Relaxed structures from a DFT study of these cases:
- Si in place of one Nb atom in the top plane of the Nb(110) surface
- Si in place of one Nb atom 2.2 Å below the Nb(110) surface
- Si in place of one Nb atom 4.6 Å below the Nb(110) surface

They can include metastable forms, forms that only their symmetry keeps from distorting, and reference structures, such as a clean host or a free molecule. Many lattices were held, and may come from another functional. Learned potentials proposed many of the starting structures, and made any amorphous part.

A slab (47 Nb and 1 Si atoms), relaxed in rev-vdW-DF2 with the first 16 atoms held:
48
Lattice="8.0564 0 0 -2.6855 7.5957 0 0 0 25.1" pbc="T T F"
Nb 4.028 0 5.5
Nb 6.714 0.949 5.5
Nb 1.343 1.899 5.5
Nb 4.028 2.848 5.5
Nb -1.343 3.798 5.5
Nb 1.343 4.747 5.5
Nb 4.028 5.697 5.5
Nb -1.343 6.646 5.5
Nb 0 0 7.826
Nb 2.686 0.949 7.826
Nb 5.371 1.899 7.826
Nb 0 2.848 7.826
Nb 2.686 3.798 7.826
Nb 5.371 4.747 7.826
Nb 0 5.697 7.826
Nb 2.686 6.646 7.826
Nb 4.029 0 10.145
Nb 6.717 0.948 10.149
Nb -1.342 3.798 10.145
Nb -1.344 6.648 10.149
Nb 1.344 1.899 10.16
Nb 4.032 2.847 10.157
Nb 1.341 4.749 10.157
Nb 4.029 5.697 10.16
Nb 5.352 1.915 12.448
Nb 0.024 5.682 12.448
Nb 0.002 0.001 12.486
Nb 2.678 0.949 12.49
Nb 0.005 2.839 12.49
Nb 2.688 3.799 12.481
Nb 5.371 4.758 12.49
Nb 2.698 6.648 12.49
Nb 4.032 0.001 14.801
Nb 6.693 0.968 14.769
Nb 1.333 1.881 14.849
Nb 4.031 2.85 14.832
Nb -1.339 3.799 14.801
Nb 1.347 4.748 14.833
Nb 4.045 5.716 14.848
Nb -1.315 6.63 14.769
Si 0.003 0 16.885
Nb 2.738 0.982 17.029
Nb 0.017 2.906 17.029
Nb 5.362 4.691 17.029
Nb 2.64 6.616 17.029
Nb 5.45 1.846 17.05
Nb 2.689 3.799 17.086
Nb -0.072 5.751 17.051

A slab (47 Nb and 1 Si atoms), relaxed in rev-vdW-DF2 with the first 16 atoms held:
48
Lattice="8.0564 0 0 -2.6855 7.5957 0 0 0 25.1" pbc="T T F"
Nb 4.028 0 5.5
Nb 6.714 0.949 5.5
Nb 1.343 1.899 5.5
Nb 4.028 2.848 5.5
Nb -1.343 3.798 5.5
Nb 1.343 4.747 5.5
Nb 4.028 5.697 5.5
Nb -1.343 6.646 5.5
Nb 0 0 7.826
Nb 2.686 0.949 7.826
Nb 5.371 1.899 7.826
Nb 0 2.848 7.826
Nb 2.686 3.798 7.826
Nb 5.371 4.747 7.826
Nb 0 5.697 7.826
Nb 2.686 6.646 7.826
Nb 4.011 0.012 10.132
Nb 1.343 1.898 10.142
Nb -1.325 3.785 10.132
Nb 6.71 0.94 10.166
Nb 4.033 2.857 10.166
Nb 1.35 4.754 10.166
Nb 4.029 5.696 10.154
Nb -1.35 6.639 10.166
Nb 2.683 0.95 12.485
Nb 5.372 1.897 12.458
Nb 0.004 2.844 12.486
Nb 2.712 3.832 12.509
Nb 5.368 4.748 12.464
Nb 0.001 5.695 12.458
Nb 2.69 6.642 12.464
Nb 5.346 7.558 12.51
Si 4.03 5.695 14.743
Nb 6.698 0.929 14.797
Nb 1.344 1.896 14.793
Nb 4.047 2.864 14.797
Nb 6.666 3.83 14.774
Nb 1.356 4.767 14.797
Nb -1.353 6.621 14.797
Nb 1.393 7.558 14.774
Nb 2.696 0.941 16.947
Nb -0.007 2.852 16.947
Nb 2.741 3.871 16.977
Nb 5.377 4.741 17.002
Nb 2.684 6.646 17.002
Nb 5.318 7.515 16.977
Nb 5.373 1.896 17.052
Nb 0.002 5.693 17.051

A slab (47 Nb and 1 Si atoms), relaxed in rev-vdW-DF2 with the first 16 atoms held:
48
Lattice="8.0564 0 0 -2.6855 7.5957 0 0 0 25.1" pbc="T T F"
Nb 4.028 0 5.5
Nb 6.714 0.949 5.5
Nb 1.343 1.899 5.5
Nb 4.028 2.848 5.5
Nb -1.343 3.798 5.5
Nb 1.343 4.747 5.5
Nb 4.028 5.697 5.5
Nb -1.343 6.646 5.5
Nb 0 0 7.826
Nb 2.686 0.949 7.826
Nb 5.371 1.899 7.826
Nb 0 2.848 7.826
Nb 2.686 3.798 7.826
Nb 5.371 4.747 7.826
Nb 0 5.697 7.826
Nb 2.686 6.646 7.826
Nb 6.7 0.959 10.141
Nb 1.343 1.899 10.139
Nb 4.042 2.838 10.141
Nb 4.028 5.696 10.139
Nb 4.041 0.018 10.162
Nb 6.701 3.779 10.162
Nb 1.35 4.742 10.17
Nb -1.35 6.651 10.17
Nb 7.998 0.039 12.446
Nb 2.697 0.964 12.441
Nb -0.011 2.83 12.44
Nb 2.744 3.755 12.446
Nb 5.359 4.729 12.441
Nb 0 5.695 12.445
Nb 2.697 6.661 12.44
Si 5.372 1.897 12.464
Nb 4.046 0.021 14.729
Nb 6.698 3.77 14.728
Nb 1.345 4.743 14.739
Nb -1.343 6.644 14.739
Nb 6.709 0.95 14.764
Nb 1.344 1.896 14.756
Nb 4.034 2.841 14.764
Nb 4.029 5.694 14.756
Nb 2.7 0.954 16.972
Nb 5.372 1.894 17.003
Nb -0.012 2.835 16.972
Nb 2.656 3.815 17.011
Nb 5.369 4.728 16.972
Nb 0.001 5.692 16.996
Nb 2.691 6.657 16.972
Nb -2.654 7.57 17.011
